Relaxed structures: I-42d CuAlTe2(001) on I4/mmm Sr3Ti2O7(001)

2 cells of CuAlTe2(001) on 5 of Sr3Ti2O7(001), with [110] along [2-10]; the film is strained by +2.4% and +2.4% in the plane and −3.0% along its normal. The learned potential PET-MAD placed the film on the substrate, for up to three pairs of terminations. DFT then relaxed up to 6 Å on each side of the interface, with the rest of the substrate held and the rest of the film rigid, and the same atoms of each slab alone.

The interface (14 Al, 14 Cu, 70 O, 30 Sr, 28 Te and 20 Ti atoms), relaxed in r2SCAN+rVV10:
176
Lattice="3.896 7.7921 0 -7.7921 3.896 0 0 0 56" pbc="T T F"
O -3.9 3.893 7.138
O -0.004 3.893 7.138
O -3.9 7.789 7.138
O -0.004 7.789 7.138
O 3.892 7.789 7.138
Sr -1.94 1.952 7.338
Sr -5.836 5.848 7.338
Sr -1.94 5.848 7.338
Sr 1.956 5.848 7.338
Sr -1.94 9.744 7.338
Ti -7.787 3.898 9.047
Ti -3.891 3.898 9.047
Ti 0.005 3.898 9.047
Ti -3.891 7.794 9.047
Ti 0.005 7.794 9.047
O -0.001 1.946 9.087
O -5.845 3.894 9.087
O -1.949 3.894 9.087
O 1.947 3.894 9.087
O -3.897 5.842 9.087
O -0.001 5.842 9.087
O -1.949 7.79 9.087
O 1.947 7.79 9.087
O -3.897 9.738 9.087
O -0.001 9.738 9.087
Sr -1.943 1.949 11.069
O -3.898 3.894 11.055
O -0.002 3.894 11.055
Sr -5.839 5.845 11.069
Sr -1.943 5.845 11.069
Sr 1.953 5.845 11.069
O -3.898 7.79 11.055
O -0.002 7.79 11.055
O 3.894 7.79 11.055
Sr -1.943 9.741 11.069
Ti 0 0 13.024
O -3.896 1.948 12.995
O 0 1.948 12.995
O -5.844 3.896 12.995
Ti -3.896 3.896 13.024
O -1.948 3.896 12.995
Ti 0 3.896 13.024
O 1.948 3.896 12.995
O -3.896 5.844 12.995
O 0 5.844 12.995
Ti -3.896 7.792 13.024
O -1.948 7.792 12.995
Ti 0 7.792 13.024
O 1.948 7.792 12.995
O -3.896 9.74 12.995
Sr -1.948 1.948 14.792
Sr -5.844 5.844 14.792
Sr -1.948 5.844 14.792
Sr 1.948 5.844 14.792
Sr -1.948 9.74 14.792
O 0 0 14.981
O -3.896 3.896 14.981
O 0 3.896 14.981
O -3.896 7.792 14.981
O 0 7.792 14.981
O -1.948 1.948 17.267
O -5.844 5.844 17.267
O -1.948 5.844 17.267
O 1.948 5.844 17.267
O -1.948 9.74 17.267
Sr 0 0 17.456
Sr -3.896 3.896 17.456
Sr 0 3.896 17.456
Sr -3.896 7.792 17.456
Sr 0 7.792 17.456
Ti -1.948 1.948 19.224
Ti -5.844 5.844 19.224
Ti -1.948 5.844 19.224
Ti 1.948 5.844 19.224
Ti -1.948 9.74 19.224
O -3.896 1.948 19.253
O 0 1.948 19.253
O -5.844 3.896 19.253
O -1.948 3.896 19.253
O 1.948 3.896 19.253
O -3.896 5.844 19.253
O 0 5.844 19.253
O -1.948 7.792 19.253
O 1.948 7.792 19.253
O -3.896 9.74 19.253
Sr -0.014 0.01 21.194
O -1.956 1.959 21.194
Sr -3.896 3.897 21.193
Sr 0.007 3.886 21.194
O -5.84 5.832 21.195
O -1.955 5.843 21.208
O 1.956 5.842 21.19
Sr -3.917 7.789 21.194
Sr 0.016 7.787 21.195
O -1.955 9.739 21.216
O -5.836 7.789 23.145
O 1.94 7.789 23.14
Ti -1.957 1.947 23.213
O -0.004 1.95 23.155
O -5.851 3.888 23.184
O -1.954 3.899 23.19
Ti -5.845 5.84 23.21
O -3.895 5.833 23.168
Ti -1.949 5.836 23.179
O -0.009 5.838 23.151
Ti 1.941 5.842 23.211
O -1.955 7.792 23.172
O -3.892 9.741 23.19
Ti -1.958 9.738 23.171
O -0.011 9.743 23.163
Sr -0.042 0.023 24.941
Sr 0.037 3.88 24.938
Sr -3.899 7.78 24.948
Sr -0.01 7.788 24.948
Sr -3.916 3.885 24.952
O -1.96 1.908 25.1
O 1.918 5.839 25.093
O -5.845 5.864 25.105
O -1.951 5.886 25.129
O -1.907 9.716 25.153
Te -1.696 4.919 27.727
Te -2.689 10.136 27.745
Al -2.028 3.575 29.835
Cu -6.706 3.897 29.751
Cu -0.862 5.944 29.849
Al -3.893 9.389 29.836
Te -0.403 1.769 30.944
Te -4.389 3.768 31.031
Te 1.472 5.704 30.951
Te -2.362 7.644 31.093
Cu 0.444 3.77 32.42
Al -3.475 5.739 32.515
Al 2.37 7.692 32.472
Cu -1.49 9.649 32.484
Te -1.479 4.744 33.943
Te -5.414 6.767 33.941
Te 0.43 8.715 33.941
Te -3.427 10.588 33.943
Cu -2.473 2.833 35.39
Al -6.369 4.781 35.39
Al -0.525 6.729 35.39
Cu -4.421 8.677 35.39
Te -0.559 1.846 36.84
Te -4.382 3.831 36.843
Te 1.462 5.779 36.843
Te -2.507 7.69 36.84
Al 0.452 3.811 38.29
Cu -3.442 5.762 38.29
Cu 2.402 7.71 38.29
Al -1.496 9.655 38.29
Te -1.518 4.819 39.74
Te -5.375 6.692 39.742
Te 0.469 8.64 39.742
Te -3.466 10.663 39.74
Al -2.473 2.833 41.189
Cu -6.369 4.78 41.189
Cu -0.525 6.728 41.189
Al -4.421 8.677 41.189
Te -0.486 1.883 42.643
Te -4.455 3.794 42.64
Te 1.389 5.742 42.64
Te -2.434 7.727 42.643
Cu 0.442 3.819 44.137
Al -3.446 5.735 44.073
Al 2.398 7.683 44.073
Cu -1.506 9.663 44.137
Te -5.321 6.852 45.539
Te 0.523 8.8 45.539
Te -1.493 4.81 45.582
Te -3.441 10.654 45.582
Cu -1.645 2.461 46.819
Al -6.981 5.196 46.755
Al -1.137 7.144 46.755
Cu -3.593 8.305 46.819
Te -0.238 2.097 48.82
Te -2.186 7.941 48.82

The strained slab of I-42d CuAlTe2(001) alone (14 Al, 14 Cu and 28 Te atoms), relaxed in r2SCAN+rVV10:
56
Lattice="3.896 7.7921 0 -7.7921 3.896 0 0 0 34.56" pbc="T T F"
Te -1.299 4.526 6.743
Te -3.241 10.369 6.744
Cu -6.822 4.004 8.747
Cu -0.977 5.951 8.746
Al -2.136 3.453 8.775
Al -4.082 9.297 8.776
Te -0.476 1.814 10.026
Te -4.474 3.803 9.968
Te 1.371 5.751 9.967
Te -2.422 7.657 10.026
Cu 0.416 3.82 11.445
Cu -1.532 9.664 11.445
Al -3.521 5.752 11.487
Al 2.322 7.699 11.487
Te -1.528 4.753 12.931
Te -5.463 6.776 12.929
Te 0.381 8.725 12.929
Te -3.476 10.597 12.931
Cu -2.522 2.842 14.378
Al -6.418 4.791 14.378
Al -0.574 6.739 14.378
Cu -4.47 8.686 14.378
Te -0.609 1.856 15.828
Te -4.431 3.841 15.831
Te 1.413 5.789 15.831
Te -2.557 7.7 15.828
Al 0.403 3.82 17.278
Cu -3.491 5.772 17.279
Cu 2.353 7.72 17.279
Al -1.545 9.664 17.278
Te -1.567 4.828 18.729
Te -5.424 6.701 18.731
Te 0.42 8.649 18.731
Te -3.515 10.672 18.729
Al -2.522 2.843 20.178
Cu -6.418 4.79 20.178
Cu -0.574 6.738 20.178
Al -4.47 8.687 20.178
Te -0.535 1.893 21.631
Te -4.505 3.804 21.628
Te 1.339 5.752 21.628
Te -2.483 7.737 21.631
Cu 0.392 3.829 23.126
Al -3.495 5.745 23.061
Al 2.349 7.693 23.061
Cu -1.555 9.673 23.126
Te -5.37 6.862 24.527
Te 0.474 8.81 24.527
Te -1.542 4.819 24.57
Te -3.49 10.664 24.57
Al -7.03 5.206 25.744
Al -1.186 7.154 25.744
Cu -1.694 2.47 25.808
Cu -3.642 8.314 25.808
Te -0.287 2.107 27.809
Te -2.236 7.951 27.809
